Relaxed structures: F-43m InAs(110) on Ia-3 Tm2O3(110)

6 cells of InAs(110) on 2 of Tm2O3(110), with [1-1-1] along [001]; the film is strained by −1.7% and −1.7% in the plane and +1.4% along its normal. The learned potential PET-MAD placed the film on the substrate, for up to three pairs of terminations. DFT then relaxed up to 6 Å on each side of the interface, with the rest of the substrate held and the rest of the film rigid, and the same atoms of each slab alone.

The interface (66 As, 66 In, 120 O and 80 Tm atoms), relaxed in r2SCAN+rVV10:
332
Lattice="5.9827 8.4608 0 -11.9654 8.4608 0 0 0 56" pbc="T T F"
O 0.817 4.177 7.037
O -2.175 12.638 7.037
O -8.184 10.794 7.09
O 0.79 10.794 7.09
O -2.429 5.836 7.237
Tm -7.698 8.677 7.201
Tm 1.276 8.677 7.201
O -5.421 14.296 7.237
O -6.585 6.799 7.259
O 2.389 6.799 7.259
Tm 1.495 2.155 7.386
Tm -4.451 6.399 7.445
Tm 4.523 6.399 7.445
Tm -1.497 10.616 7.386
O -0.697 1.856 7.603
Tm -1.257 4.062 7.596
O -3.688 10.317 7.603
Tm -4.248 12.523 7.596
O -9.724 8.464 7.657
O -0.75 8.464 7.657
Tm -7.299 5.228 8.772
Tm 1.675 5.228 8.772
O -3.829 7.646 9.049
O 5.145 7.646 9.049
O -5.02 5.115 9.054
Tm -1.66 7.125 9.119
O -6.838 9.208 9.086
O 2.136 9.208 9.086
O -8.012 13.576 9.054
Tm -4.651 15.586 9.119
Tm -7.668 11.376 9.174
Tm 1.306 11.376 9.174
O 1.999 2.999 9.337
O -2.516 3.315 9.343
O -0.471 5.265 9.325
O -0.993 11.459 9.337
O -5.507 11.776 9.343
O -3.462 13.726 9.325
Tm -1.647 1.216 9.456
Tm -4.638 9.677 9.456
O -6.992 6.26 10.836
O 1.982 6.26 10.836
O -9.704 8.374 10.767
O -0.73 8.374 10.767
Tm -4.69 6.454 10.876
Tm 4.284 6.454 10.876
O -0.456 2.254 11.041
O -3.448 10.715 11.041
Tm -1.48 4.241 11.105
Tm -7.481 8.455 11.117
Tm 1.493 8.455 11.117
Tm -4.471 12.702 11.105
O -2.518 6.208 11.176
O -5.51 14.668 11.176
Tm -10.263 10.464 11.335
Tm -1.289 10.464 11.335
O -7.979 10.663 11.321
O 0.995 10.663 11.321
O -5.25 8.521 11.436
O 3.724 8.521 11.436
O -2.535 3.17 12.846
Tm -10.272 7.263 12.769
Tm -1.298 7.263 12.769
O -5.526 11.631 12.846
O -0.456 5.144 12.931
O -5.002 5.47 12.855
O -3.448 13.605 12.931
O -7.993 13.931 12.855
Tm -1.298 1.337 13.011
Tm -7.28 5.568 13.011
Tm 1.694 5.568 13.011
Tm -4.289 9.798 13.011
O 2.011 3.399 13.091
O -0.981 11.86 13.091
O -8.132 7.684 13.167
O 0.842 7.684 13.167
O -11.123 9.243 13.176
O -2.149 9.243 13.176
Tm -4.685 3.313 13.253
Tm -7.676 11.774 13.253
O -5.141 8.456 14.522
O 3.833 8.456 14.522
Tm -1.693 4.37 14.601
O -2.279 6.58 14.607
Tm -4.685 12.831 14.601
O -5.271 15.041 14.607
Tm 1.496 2.115 14.843
Tm -4.487 6.346 14.843
Tm 4.487 6.346 14.843
O -8.262 10.254 14.758
O 0.712 10.254 14.758
Tm -1.496 10.576 14.843
O -0.712 2.437 14.928
O -3.703 10.898 14.928
O -6.694 6.111 15.079
O 2.28 6.111 15.079
Tm -7.28 8.321 15.085
Tm 1.694 8.321 15.085
O -3.833 4.235 15.164
O -6.825 12.696 15.164
Tm -1.298 0.918 16.432
Tm -4.289 9.379 16.432
O 2.149 3.448 16.51
O -0.842 5.007 16.518
O -0.842 11.909 16.51
O -3.833 13.468 16.518
O -10.985 9.292 16.595
O -2.01 9.292 16.595
Tm -1.694 7.123 16.675
Tm -7.676 11.354 16.675
Tm 1.298 11.354 16.675
Tm -4.685 15.584 16.675
O -3.972 7.221 16.831
O 5.002 7.221 16.831
O -8.518 7.547 16.755
O 0.457 7.547 16.755
O -6.439 9.521 16.839
O 2.535 9.521 16.839
Tm -7.676 5.428 16.917
Tm 1.298 5.428 16.917
O -3.703 4.143 18.186
O -6.694 12.604 18.186
O -0.981 2.071 18.27
Tm 1.298 2.255 18.264
O -3.972 10.532 18.27
Tm -1.694 10.716 18.264
O -6.439 6.487 18.422
O 2.535 6.487 18.422
Tm -1.496 4.23 18.506
Tm -7.478 8.461 18.506
Tm 1.496 8.461 18.506
Tm -4.487 12.691 18.506
O -8.518 10.435 18.591
O 0.457 10.435 18.591
Tm -4.289 6.206 18.749
O -2.01 6.39 18.743
Tm -7.28 14.667 18.749
O -5.002 14.851 18.743
O 0.712 4.318 18.828
O -2.279 12.779 18.828
Tm -4.269 3.044 20.108
Tm -7.309 11.492 20.088
O -8.535 7.397 20.158
O 0.447 7.387 20.178
O -6.445 9.377 20.23
O 2.551 9.38 20.249
O -10.958 9.702 20.229
O -2.023 9.68 20.169
Tm -1.291 1.348 20.34
Tm -7.295 5.574 20.328
Tm 1.72 5.558 20.34
Tm -4.298 9.776 20.324
O -3.969 7.639 20.39
O 5.047 7.625 20.402
O -2.124 3.501 20.52
O -5.141 5.051 20.5
O -5.145 11.904 20.516
O -8.114 13.475 20.468
Tm -1.702 7.55 20.563
Tm -4.689 16.003 20.59
O 0.97 4.182 21.908
Tm -7.658 8.591 21.919
Tm 1.306 8.589 21.931
O -8.316 10.784 21.91
O 0.699 10.779 21.875
O -2.21 12.716 21.916
Tm 1.48 2.093 22.237
O -2.369 6.119 22.168
Tm -4.572 6.377 22.172
O -6.735 6.652 22.214
O 2.325 6.674 22.216
Tm -1.473 10.573 22.192
O -5.135 14.484 22.197
Tm -7.467 14.793 22.224
O -0.71 1.929 22.388
O -3.702 10.254 22.436
Tm -4.342 12.483 22.387
Tm -1.298 4.133 22.522
O -0.861 8.472 22.538
O -9.794 8.46 22.607
O -5.039 4.932 23.556
O 5.242 7.781 23.623
O -6.57 9.312 23.566
Tm 1.774 5.147 23.698
O 2.183 9.289 23.746
O -8.019 13.361 23.679
Tm -1.203 13.512 23.692
O -0.289 5.576 23.878
Tm -1.675 7.105 23.912
Tm -7.606 11.32 23.891
Tm 1.291 11.353 23.941
O -2.494 3.218 24.023
O -5.498 11.799 24.019
Tm -4.704 15.632 23.975
Tm 4.199 9.613 24.053
O -0.936 11.396 24.052
Tm -4.701 9.742 24.241
O 1.999 2.964 24.358
O -3.784 7.704 24.487
O -3.009 14.358 24.709
In -4.114 6.713 26.449
As 2.284 7.38 26.415
As -5.711 4.628 26.473
As -11.697 8.813 26.465
In -10.085 10.889 26.454
As -1.607 5.958 26.635
As -7.575 10.111 26.575
As -3.561 11.374 26.582
In -2.372 13.701 26.669
In -5.975 12.088 27.087
In -0.101 7.943 27.308
In 3.804 9.277 27.342
As 1.3 3.898 28.67
In 2.733 6.076 28.716
As -4.687 8.133 28.723
As -8.721 6.803 28.772
In 0.653 12.01 28.8
As -6.683 13.915 28.823
In -5.203 16.095 28.815
In -1.173 4.731 28.883
In -7.167 8.925 28.867
In -3.253 10.295 28.916
As -2.813 2.679 28.978
As -0.692 9.757 29.018
As 0.266 0.501 31.027
In 1.762 2.655 30.976
As -1.713 6.12 31.048
In -4.224 6.884 30.987
As 2.304 7.444 30.972
As -7.708 10.337 31.024
As -3.733 11.756 31.045
In -6.234 12.503 31.028
In -2.271 13.92 31.006
As -5.735 4.76 31.081
In -0.179 8.237 31.095
In 3.724 9.637 31.082
As -2.721 2.594 33.21
As 1.267 4.004 33.21
In -1.236 4.74 33.211
In 2.752 6.151 33.211
As -8.704 6.825 33.21
As -4.715 8.235 33.21
In -7.219 8.971 33.211
As -0.727 9.645 33.21
In -3.23 10.381 33.211
In 0.758 11.791 33.211
As -6.71 13.875 33.21
In -5.225 16.021 33.211
As 0.27 0.479 35.393
In 1.755 2.625 35.394
As -5.713 4.709 35.393
As -1.724 6.12 35.393
In -4.228 6.856 35.394
As 2.264 7.53 35.393
In -0.239 8.266 35.394
In 3.749 9.676 35.394
As -7.707 10.35 35.393
As -3.718 11.76 35.393
In -6.222 12.496 35.394
In -2.233 13.906 35.394
As -2.721 2.594 37.576
As 1.267 4.004 37.576
In -1.236 4.74 37.576
In 2.752 6.151 37.576
As -8.704 6.825 37.576
As -4.715 8.235 37.576
In -7.219 8.971 37.576
As -0.727 9.645 37.576
In -3.23 10.381 37.576
In 0.758 11.791 37.576
As -6.71 13.875 37.576
In -5.225 16.021 37.576
As 0.27 0.479 39.759
In 1.755 2.625 39.759
As -5.713 4.709 39.759
As -1.724 6.12 39.759
In -4.228 6.856 39.759
As 2.264 7.53 39.759
In -0.239 8.266 39.759
In 3.749 9.676 39.759
As -7.707 10.35 39.759
As -3.718 11.76 39.759
In -6.222 12.496 39.759
In -2.233 13.906 39.759
As -2.721 2.594 41.941
As 1.267 4.004 41.941
In -1.236 4.74 41.942
In 2.752 6.151 41.942
As -8.704 6.825 41.941
As -4.715 8.235 41.941
In -7.219 8.971 41.942
As -0.727 9.645 41.941
In -3.23 10.381 41.942
In 0.758 11.791 41.942
As -6.71 13.875 41.941
In -5.225 16.021 41.942
As 0.277 0.446 44.148
In 1.759 2.6 44.086
As -5.706 4.676 44.148
As -1.717 6.087 44.148
In -4.223 6.831 44.086
As 2.271 7.497 44.148
In -0.235 8.241 44.086
In 3.754 9.651 44.086
As -7.7 10.317 44.148
As -3.711 11.727 44.148
In -6.218 12.471 44.086
In -2.229 13.881 44.086
As -2.732 2.598 46.265
As 1.257 4.008 46.265
As -8.714 6.828 46.265
As -4.726 8.238 46.265
As -0.737 9.648 46.265
As -6.72 13.879 46.265
In -1.248 4.747 46.392
In 2.741 6.157 46.392
In -7.231 8.978 46.392
In -3.242 10.388 46.392
In 0.746 11.798 46.392
In -5.236 16.029 46.392
In -4.087 6.431 48.008
In -0.098 7.841 48.008
In 3.89 9.251 48.008
In -10.069 10.661 48.008
In -6.081 12.072 48.008
In -2.092 13.482 48.008
As -5.645 4.494 48.751
As -1.656 5.904 48.751
As 2.332 7.314 48.751
As -11.628 8.724 48.751
As -7.639 10.134 48.751
As -3.651 11.545 48.751

The strained slab of F-43m InAs(110) alone (66 As and 66 In atoms), relaxed in r2SCAN+rVV10:
132
Lattice="5.9827 8.4608 0 -11.9654 8.4608 0 0 0 35.84" pbc="T T F"
As -5.64 4.453 6.746
As -1.651 5.862 6.746
As 2.337 7.274 6.748
As -11.621 8.681 6.746
As -7.634 10.092 6.744
As -3.645 11.503 6.747
In -4.081 6.391 7.486
In -0.093 7.8 7.488
In 3.895 9.213 7.485
In -10.065 10.619 7.486
In -6.077 12.031 7.486
In -2.088 13.441 7.487
In -1.241 4.71 9.103
In 2.747 6.118 9.103
In -7.225 8.94 9.103
In -3.236 10.348 9.104
In 0.753 11.76 9.104
In -5.229 15.989 9.104
As -2.724 2.557 9.231
As 1.265 3.964 9.23
As -8.706 6.786 9.23
As -4.719 8.195 9.231
As -0.73 9.607 9.231
As -6.712 13.836 9.231
As 0.28 0.403 11.351
In 1.761 2.56 11.408
As -5.703 4.634 11.351
As -1.714 6.044 11.351
In -4.222 6.791 11.408
As 2.275 7.454 11.351
In -0.233 8.201 11.407
In 3.755 9.612 11.408
As -7.696 10.274 11.351
As -3.708 11.684 11.351
In -6.216 12.431 11.408
In -2.228 13.841 11.408
As -2.722 2.549 13.555
As 1.266 3.959 13.555
In -1.237 4.695 13.555
In 2.751 6.105 13.555
As -8.705 6.779 13.555
As -4.717 8.19 13.555
In -7.22 8.925 13.555
As -0.728 9.6 13.555
In -3.232 10.336 13.555
In 0.757 11.746 13.555
As -6.711 13.83 13.555
In -5.226 15.976 13.555
As 0.269 0.434 15.738
In 1.754 2.58 15.738
As -5.714 4.664 15.738
As -1.725 6.074 15.738
In -4.229 6.81 15.738
As 2.263 7.484 15.738
In -0.24 8.22 15.738
In 3.748 9.63 15.738
As -7.708 10.305 15.738
As -3.72 11.715 15.738
In -6.223 12.451 15.738
In -2.234 13.861 15.738
As -2.722 2.549 17.92
As 1.266 3.959 17.92
In -1.237 4.695 17.921
In 2.751 6.105 17.921
As -8.705 6.779 17.92
As -4.717 8.19 17.92
In -7.22 8.925 17.921
As -0.728 9.6 17.92
In -3.232 10.336 17.921
In 0.757 11.746 17.921
As -6.711 13.83 17.92
In -5.226 15.976 17.921
As 0.269 0.434 20.103
In 1.754 2.58 20.104
As -5.714 4.664 20.103
As -1.725 6.074 20.103
In -4.229 6.81 20.104
As 2.263 7.484 20.103
In -0.24 8.22 20.104
In 3.748 9.63 20.104
As -7.708 10.305 20.103
As -3.72 11.715 20.103
In -6.223 12.451 20.104
In -2.234 13.861 20.104
As -2.722 2.549 22.286
As 1.266 3.959 22.286
In -1.237 4.695 22.286
In 2.751 6.105 22.286
As -8.705 6.779 22.286
As -4.717 8.19 22.286
In -7.22 8.925 22.286
As -0.728 9.6 22.286
In -3.232 10.336 22.286
In 0.757 11.746 22.286
As -6.711 13.83 22.286
In -5.226 15.976 22.286
In 1.758 2.555 24.431
In -4.225 6.785 24.431
In -0.236 8.195 24.431
In 3.752 9.605 24.431
In -6.219 12.426 24.431
In -2.23 13.836 24.431
As 0.276 0.401 24.492
As -5.707 4.631 24.492
As -1.718 6.041 24.492
As 2.27 7.452 24.492
As -7.701 10.272 24.492
As -3.712 11.682 24.492
As -2.733 2.552 26.61
As 1.256 3.962 26.61
As -8.716 6.783 26.61
As -4.727 8.193 26.61
As -0.738 9.603 26.61
As -6.721 13.833 26.61
In -1.249 4.702 26.737
In 2.74 6.112 26.737
In -7.232 8.932 26.737
In -3.243 10.343 26.737
In 0.745 11.753 26.737
In -5.237 15.983 26.737
In -4.088 6.386 28.352
In -0.099 7.796 28.352
In 3.889 9.206 28.352
In -10.07 10.616 28.352
In -6.082 12.026 28.352
In -2.094 13.436 28.352
As -5.646 4.449 29.096
As -1.657 5.859 29.096
As 2.331 7.269 29.096
As -11.629 8.679 29.096
As -7.64 10.089 29.096
As -3.652 11.499 29.096

The interface (66 As, 66 In, 120 O and 80 Tm atoms), relaxed in r2SCAN+rVV10:
332
Lattice="5.9827 8.4608 0 -11.9654 8.4608 0 0 0 56" pbc="T T F"
O -5.137 5.029 7.115
Tm 1.668 5.014 7.088
O -3.689 7.803 7.058
O 5.285 7.803 7.058
O -6.941 9.199 7.086
O 2.033 9.199 7.086
O -8.128 13.489 7.115
Tm -1.323 13.475 7.088
O -0.47 5.386 7.264
Tm -1.702 7.145 7.339
Tm -7.704 11.302 7.294
Tm 1.27 11.302 7.294
O -3.462 13.846 7.264
Tm -4.693 15.605 7.339
O 1.955 2.964 7.399
O -1.036 11.425 7.399
O -2.62 3.212 7.475
Tm -4.797 9.613 7.511
Tm 4.177 9.613 7.511
O -5.611 11.673 7.475
Tm -4.68 6.427 8.719
Tm 4.294 6.427 8.719
O -9.728 8.384 8.769
O -0.754 8.384 8.769
O -7.016 6.209 8.867
O 1.958 6.209 8.867
O -0.494 2.21 9.035
Tm -1.48 4.199 9.002
O -3.485 10.671 9.035
Tm -4.471 12.66 9.002
O -2.508 6.216 9.134
Tm -7.505 8.436 9.072
Tm 1.469 8.436 9.072
O -5.5 14.677 9.134
O -5.294 8.523 9.393
O 3.68 8.523 9.393
Tm -10.314 10.462 9.37
Tm -1.34 10.462 9.37
O -8.007 10.636 9.363
O 0.967 10.636 9.363
O -2.515 3.179 10.835
O -4.966 5.509 10.811
Tm -1.324 7.247 10.777
O -5.506 11.639 10.835
O -7.957 13.97 10.811
Tm -4.316 15.708 10.777
O -0.474 5.143 10.912
O -3.466 13.604 10.912
Tm -1.331 1.317 10.993
Tm -7.275 5.575 11.019
Tm 1.699 5.575 11.019
Tm -4.322 9.778 10.993
O 2.008 3.395 11.102
O -0.984 11.856 11.102
Tm -4.669 3.314 11.242
O -8.143 7.704 11.154
O 0.832 7.704 11.154
O -11.14 9.246 11.177
O -2.165 9.246 11.177
Tm -7.66 11.775 11.242
O -5.141 8.456 12.588
O 3.833 8.456 12.588
Tm -1.693 4.37 12.667
O -2.279 6.58 12.673
Tm -4.685 12.831 12.667
O -5.271 15.041 12.673
O -8.262 10.254 12.824
O 0.712 10.254 12.824
Tm 1.496 2.115 12.909
Tm -4.487 6.346 12.909
Tm 4.487 6.346 12.909
Tm -1.496 10.576 12.909
O -0.712 2.437 12.994
O -3.703 10.898 12.994
O -6.694 6.111 13.145
O 2.28 6.111 13.145
O -3.833 4.235 13.23
Tm -7.28 8.321 13.152
Tm 1.694 8.321 13.152
O -6.825 12.696 13.23
Tm -1.298 0.918 14.499
Tm -4.289 9.379 14.499
O 2.149 3.448 14.576
O -0.842 5.007 14.585
O -0.842 11.909 14.576
O -3.833 13.468 14.585
Tm -1.694 7.123 14.741
O -10.985 9.292 14.661
O -2.01 9.292 14.661
Tm -7.676 11.354 14.741
Tm 1.298 11.354 14.741
Tm -4.685 15.584 14.741
O -8.518 7.547 14.821
O 0.457 7.547 14.821
O -3.972 7.221 14.897
O 5.002 7.221 14.897
O -6.439 9.521 14.906
O 2.535 9.521 14.906
Tm -7.676 5.428 14.983
Tm 1.298 5.428 14.983
O -0.981 2.071 16.337
Tm 1.298 2.255 16.331
O -3.703 4.143 16.252
O -3.972 10.532 16.337
Tm -1.694 10.716 16.331
O -6.694 12.604 16.252
O -6.439 6.487 16.488
O 2.535 6.487 16.488
Tm -1.496 4.23 16.573
Tm -7.478 8.461 16.573
Tm 1.496 8.461 16.573
Tm -4.487 12.691 16.573
O -8.518 10.435 16.658
O 0.457 10.435 16.658
Tm -4.289 6.206 16.815
O -2.01 6.39 16.809
Tm -7.28 14.667 16.815
O -5.002 14.851 16.809
O 0.712 4.318 16.894
O -2.279 12.779 16.894
Tm -4.289 3.033 18.162
O -8.518 7.4 18.24
O 0.457 7.4 18.24
O -10.985 9.701 18.248
O -2.01 9.701 18.248
Tm -7.28 11.494 18.162
O -6.439 9.374 18.325
O 2.535 9.374 18.325
Tm -1.298 1.337 18.405
Tm -7.28 5.568 18.405
Tm 1.694 5.568 18.405
Tm -4.289 9.798 18.405
O -3.972 7.63 18.484
O 5.002 7.63 18.484
O -2.149 3.453 18.561
O -5.141 5.012 18.569
Tm -10.668 7.543 18.647
Tm -1.693 7.543 18.647
O -5.141 11.914 18.561
O -8.132 13.473 18.569
O 0.814 4.239 19.901
O -2.139 12.696 19.949
Tm -7.679 8.605 19.986
Tm 1.291 8.62 20.001
O -8.272 10.795 19.969
O 0.723 10.859 20.052
O -5.254 14.496 20.15
Tm 1.492 2.13 20.207
O -2.293 6.025 20.169
Tm -4.492 6.331 20.225
Tm 4.497 6.36 20.247
Tm -1.487 10.569 20.248
O -6.696 6.666 20.309
O 2.294 6.696 20.307
Tm -4.264 12.572 20.43
O -0.711 1.876 20.469
Tm -1.299 4.081 20.475
O -9.829 8.456 20.523
O -0.853 8.468 20.53
O -3.7 10.358 20.473
Tm 1.716 5.183 21.824
Tm -7.244 5.206 21.879
O -3.91 7.71 21.926
O -6.822 9.256 21.891
O 2.101 9.313 21.926
O -5.019 5.068 21.985
O 5.203 7.619 21.995
Tm -7.662 11.398 22.042
O -7.976 13.563 21.981
O 2.049 3.032 22.147
Tm -1.719 7.102 22.13
Tm 1.286 11.371 22.149
O -5.488 11.816 22.124
Tm -4.649 15.656 22.062
O -2.521 3.304 22.224
O -0.449 5.283 22.238
Tm -4.721 9.687 22.303
O -0.972 11.435 22.305
O -3.472 13.783 22.279
Tm -1.604 1.222 22.43
O -9.713 8.544 23.38
O -0.718 8.486 23.435
O -6.886 6.49 23.53
O 2.031 6.352 23.568
Tm -4.703 6.629 23.593
O -2.7 5.975 23.73
Tm 4.224 6.538 23.688
O -0.321 2.393 23.778
Tm -1.476 4.251 23.803
Tm 1.508 8.395 23.771
O -3.485 10.685 23.785
Tm -4.452 12.683 23.753
Tm -7.534 8.539 23.86
O 3.646 8.529 24.003
Tm -10.151 10.492 23.984
O -7.984 10.676 23.997
Tm -1.338 10.341 24.076
O -5.374 8.736 24.34
O 0.839 10.551 24.423
O -5.707 14.336 24.429
In -4.452 9.937 25.913
As 2.528 4.017 26.317
As -2.747 8.005 26.305
As -3.215 12.4 26.331
As -2.995 4.028 26.437
As -9.266 8.298 26.412
In -4.801 14.611 26.41
As 2.75 8.046 26.547
In 1.488 10.39 26.517
In -4.349 6.135 27.121
In 1.275 6.078 27.258
In -10.617 10.349 27.27
As -6.15 10.278 28.343
In -7.793 12.325 28.466
As -0.303 10.413 28.551
In -1.98 12.436 28.635
As -6.343 14.517 28.589
As -6.4 6.125 28.702
In -7.862 8.331 28.653
In -1.94 3.959 28.829
In 3.995 8.093 28.815
In -1.917 8.361 28.751
As -0.506 1.797 28.992
As -0.54 6.133 29.036
As 2.755 3.959 30.787
In -5.009 10.377 30.764
In 1.009 10.35 30.844
In -4.918 14.554 30.839
In -4.918 6.156 30.902
As -9.313 8.191 30.868
As -3.412 8.298 30.908
As -3.376 12.442 30.872
In 1.187 1.88 31.009
As -3.449 3.998 30.952
In 1.172 6.029 30.996
As 2.552 8.233 30.974
As -0.385 1.877 33.074
In -1.913 3.992 33.074
As -6.368 6.108 33.074
As -0.385 6.108 33.074
In -7.896 8.223 33.074
In -1.913 8.223 33.074
In 4.069 8.223 33.074
As -6.368 10.338 33.074
As -0.385 10.338 33.074
In -7.896 12.453 33.074
In -1.913 12.453 33.074
As -6.368 14.569 33.074
In 1.078 1.877 35.257
As -3.376 3.992 35.256
As 2.606 3.992 35.256
In -4.905 6.107 35.257
In 1.078 6.107 35.257
As -9.359 8.223 35.256
As -3.376 8.223 35.256
As 2.606 8.223 35.256
In -4.905 10.338 35.257
In 1.078 10.338 35.257
As -3.376 12.453 35.256
In -4.905 14.568 35.257
As -0.385 1.877 37.439
In -1.913 3.992 37.439
As -6.368 6.108 37.439
As -0.385 6.108 37.439
In -7.896 8.223 37.439
In -1.913 8.223 37.439
In 4.069 8.223 37.439
As -6.368 10.338 37.439
As -0.385 10.338 37.439
In -7.896 12.453 37.439
In -1.913 12.453 37.439
As -6.368 14.569 37.439
In 1.078 1.877 39.622
As -3.376 3.992 39.622
As 2.606 3.992 39.622
In -4.905 6.107 39.622
In 1.078 6.107 39.622
As -9.359 8.223 39.622
As -3.376 8.223 39.622
As 2.606 8.223 39.622
In -4.905 10.338 39.622
In 1.078 10.338 39.622
As -3.376 12.453 39.622
In -4.905 14.568 39.622
As -0.385 1.877 41.804
In -1.913 3.992 41.805
As -6.368 6.108 41.804
As -0.385 6.108 41.804
In -7.896 8.223 41.805
In -1.913 8.223 41.805
In 4.069 8.223 41.805
As -6.368 10.338 41.804
As -0.385 10.338 41.804
In -7.896 12.453 41.805
In -1.913 12.453 41.805
As -6.368 14.569 41.804
In 1.103 1.881 43.949
In -4.88 6.112 43.949
In 1.103 6.112 43.949
In -4.88 10.342 43.949
In 1.103 10.342 43.949
In -4.88 14.573 43.949
As -3.343 3.997 44.011
As 2.64 3.997 44.011
As -9.326 8.227 44.011
As -3.343 8.227 44.011
As 2.64 8.227 44.011
As -3.343 12.458 44.011
As -0.392 1.886 46.128
As -6.374 6.116 46.128
As -0.392 6.116 46.128
As -6.374 10.347 46.128
As -0.392 10.347 46.128
As -6.374 14.577 46.128
In -1.924 4.001 46.255
In -7.907 8.231 46.255
In -1.924 8.231 46.255
In 4.059 8.231 46.255
In -7.907 12.462 46.255
In -1.924 12.462 46.255
In -4.458 6.116 47.871
In 1.525 6.116 47.871
In -10.44 10.346 47.871
In -4.458 10.346 47.871
In 1.525 10.346 47.871
In -4.458 14.577 47.871
As -3.151 4 48.614
As -9.133 8.231 48.614
As -3.151 8.231 48.614
As 2.832 8.231 48.614
As -9.133 12.461 48.614
As -3.151 12.461 48.614
